Relaxed crystal structures

CuHgO2 (C2/m), relaxed in r2SCAN+U+rVV10:
{"group": "C2/m", "cell": {"a": 6.407, "b": 2.951, "c": 5.869, "beta": 108.9}, "sites": [["Cu", "2a", 0, 0, 0], ["Hg", "2d", 0, 0.5, 0.5], ["O", "4i", 0.3765, 0, 0.7792]]}

Cu3Re2O10 (P-1), relaxed in r2SCAN+U+rVV10:
{"group": "P-1", "cell": {"a": 6.23, "b": 6.27, "c": 6.274, "alpha": 68.68, "beta": 71.05, "gamma": 70.15}, "sites": [["Cu", "1a", 0, 0, 0], ["Cu", "1b", 0, 0, 0.5], ["Cu", "1c", 0, 0.5, 0], ["Re", "2i", 0.4209, 0.7146, 0.7129], ["O", "2i", 0.0074, 0.8164, 0.8188], ["O", "2i", 0.28, 0.3558, 0.3812], ["O", "2i", 0.3296, 0.8299, 0.4465], ["O", "2i", 0.3436, 0.9256, 0.8645], ["O", "2i", 0.3456, 0.4469, 0.8887]]}

PbCuO2 (P-3m1), relaxed in r2SCAN+U+rVV10:
{"group": "P-3m1", "cell": {"a": 6.729, "c": 5.144}, "sites": [["Cu", "3e", 0.5, 0, 0], ["Pb", "1a", 0, 0, 0], ["Pb", "2d", "1/3", "2/3", 0.467], ["O", "6i", 0.1992, 0.8008, 0.1654]]}

Tl4BaCu3O6 (C2/m), relaxed in r2SCAN+U+rVV10:
{"group": "C2/m", "cell": {"a": 7.409, "b": 13.148, "c": 6.592, "beta": 118.97}, "sites": [["Cu", "2b", 0, 0.5, 0], ["Cu", "4e", 0.25, 0.25, 0], ["O", "4g", 0, 0.2128, 0], ["O", "8j", 0.31, 0.1044, -0.0047], ["Tl", "8j", 0.1419, 0.3464, 0.334], ["Ba", "2a", 0, 0, 0]]}

La2Cu3O6 (Cmm2), relaxed in r2SCAN+U+rVV10:
{"group": "Cmm2", "cell": {"a": 6.867, "b": 11.697, "c": 7.891}, "sites": [["La", "2a", 0, 0, 0], ["La", "2a", 0, 0, 0.4759], ["La", "4e", 0, 0.318, 0.2329], ["Cu", "2b", 0, 0.5, 0.506], ["Cu", "2b", 0, 0.5, 0.9417], ["Cu", "4c", 0.25, 0.25, 0.599], ["Cu", "4c", 0.25, 0.25, 0.9014], ["O", "4e", 0, 0.1308, 0.225], ["O", "4e", 0, 0.1835, 0.6559], ["O", "8f", 0.1856, 0.3901, 0.4714], ["O", "8f", 0.1897, 0.3921, 0.9822]]}

CuMoO3 (R-3m), relaxed in r2SCAN+U+rVV10:
{"group": "R-3m", "cell": {"a": 7.295, "c": 30.341}, "sites": [["Mo", "18h", 0.5014, 0.4986, 0.0827], ["O", "18h", 0.5086, 0.4914, 0.1372], ["O", "18h", 0.2076, 0.7924, 0.0621], ["O", "18h", 0.7928, 0.2072, 0.0598], ["Cu", "18h", 0.2068, 0.7932, 0.0011]]}

Cu6Tc5O16 (C2), relaxed in r2SCAN+U+rVV10:
{"group": "C2", "cell": {"a": 12.954, "b": 7.562, "c": 7.841, "beta": 102.87}, "sites": [["Cu", "4c", 0.0232, 0, 0.7785], ["Cu", "4c", 0.0249, 0.3272, 0.7818], ["Cu", "4c", 0.1495, 0.161, 0.2325], ["Tc", "2a", 0, 0.6585, 0], ["Tc", "4c", 0.2096, 0.6587, 0.3405], ["Tc", "4c", 0.25, 0.4076, 0.0017], ["O", "4c", 0.0531, 0.1656, 0.3693], ["O", "4c", 0.0701, 0.6758, 0.255], ["O", "4c", 0.0961, 0.8482, 0.9488], ["O", "4c", 0.0988, 0.4753, 0.957], ["O", "4c", 0.2173, 0.157, 0.0441], ["O", "4c", 0.2261, 0.6437, 0.5623], ["O", "4c", 0.2383, 0.9656, 0.745], ["O", "4c", 0.2394, 0.3495, 0.7471]]}

Tl4Cu9O8 (C2/m), relaxed in r2SCAN+U+rVV10:
{"group": "C2/m", "cell": {"a": 13.269, "b": 6.996, "c": 9.315, "beta": 131.67}, "sites": [["Tl", "4i", 0.0316, 0, 0.3557], ["Tl", "4i", 0.323, 0, 0.3408], ["Cu", "2a", 0, 0, 0], ["Cu", "4e", 0.25, 0.25, 0], ["Cu", "4i", 0.2774, 0, 0.7557], ["Cu", "8j", 0.0209, 0.3279, 0.1796], ["O", "4i", 0.2106, 0, 0.8785], ["O", "4i", 0.3482, 0, 0.6333], ["O", "8j", 0.1212, 0.1973, 0.0363]]}

Pb2Cu9O8 (P-1), relaxed in r2SCAN+U+rVV10:
{"group": "P-1", "cell": {"a": 5.281, "b": 6.375, "c": 8.205, "alpha": 98.82, "beta": 93.92, "gamma": 92.57}, "sites": [["Pb", "2i", 0.4701, 0.2273, 0.8997], ["Cu", "1a", 0, 0, 0], ["Cu", "1b", 0, 0, 0.5], ["Cu", "1c", 0, 0.5, 0], ["Cu", "2i", 0.1129, 0.2183, 0.3058], ["Cu", "2i", 0.1153, 0.6851, 0.3304], ["Cu", "2i", 0.3118, 0.527, 0.6371], ["O", "2i", 0.0415, 0.0712, 0.7254], ["O", "2i", 0.1615, 0.264, 0.0736], ["O", "2i", 0.2936, 0.4726, 0.4029], ["O", "2i", 0.3002, 0.537, 0.8695]]}

BaCuO2 (C2), relaxed in r2SCAN+U+rVV10:
{"group": "C2", "cell": {"a": 12.508, "b": 7.252, "c": 4.721, "beta": 90.22}, "sites": [["Ba", "2a", 0, 0, 0], ["Ba", "4c", 0.1677, 0.4883, 0.5171], ["Cu", "2a", 0, 0.5064, 0], ["Cu", "4c", 0.2471, 0.7477, 0.0066], ["O", "4c", 0.1005, 0.6964, 0.1448], ["O", "4c", 0.1042, 0.3117, 0.0901], ["O", "4c", 0.2052, 0.9984, 0.8895]]}

BaCuO2 (C2), relaxed in HSE06+D3:
{"group": "C2", "cell": {"a": 12.31, "b": 7.125, "c": 4.791, "beta": 90.14}, "sites": [["Ba", "2a", 0, 0, 0], ["Ba", "4c", 0.1672, 0.4903, 0.5137], ["Cu", "2a", 0, 0.5051, 0], ["Cu", "4c", 0.2476, 0.7479, 0.005], ["O", "4c", 0.1004, 0.6968, 0.1495], ["O", "4c", 0.1036, 0.3092, 0.11], ["O", "4c", 0.2042, 0.9982, 0.8736]]}
